Relaxed surfaces of La2Cu5Ga3 (Pm)

Miller indices refer to the conventional cell with roughly a = 4.4 Å, b = 4.4 Å, c = 9.4 Å, beta = 90.5°. A slab's termination, or an adsorbate's site, needn't be the most stable one. Unless it was free, the lattice is the bulk crystal's, which may come from another functional.

A (001) slab (10 Cu, 6 Ga and 4 La atoms), relaxed in r2SCAN with the first 10 atoms held:
20
Lattice="4.348 0 0 0 4.4727 0 0 0 32.8798" pbc="T T F"
La 0 4.41 12.473
Ga 2.174 2.414 13.819
Cu 2.174 0.19 14.776
Cu 0 1.786 14.795
Cu 0 4.051 15.785
La 2.174 2.088 17.095
Ga 0 4.157 18.235
Cu 2.174 0.038 19.401
Cu 0 1.869 19.406
Ga 2.174 2.238 20.543
La 2.174 2.209 8.06
Ga 0 4.4 8.838
Cu 2.174 0.033 10.11
Cu 0 2.132 10.104
Ga 2.174 2.255 11.315
La 0 4.329 21.634
Ga 2.174 2.272 23.283
Cu 2.174 0.043 24.176
Cu 0 1.198 24.166
Cu 0 3.412 24.366

A (001) slab (10 Cu, 6 Ga and 4 La atoms), relaxed in r2SCAN with the first 10 atoms held:
20
Lattice="4.348 0 0 0 4.4727 0 0 0 32.8429" pbc="T T F"
Ga 0 4.251 12.235
Cu 2.174 0.132 13.401
Cu 0 1.963 13.406
Ga 2.174 2.332 14.544
La 0 4.41 15.748
Ga 2.174 2.414 17.095
Cu 2.174 0.19 18.051
Cu 0 1.786 18.07
Cu 0 4.051 19.06
La 2.174 2.088 20.37
Ga 2.174 2.956 8.146
Cu 2.174 0.689 8.68
Cu 0 1.901 8.672
Cu 0 4.16 9.625
La 2.174 2.171 11.198
Ga 0 4.181 21.484
Cu 0 1.911 22.703
Cu 2.174 4.458 22.703
Ga 2.174 2.17 23.964
La 0 4.307 24.766
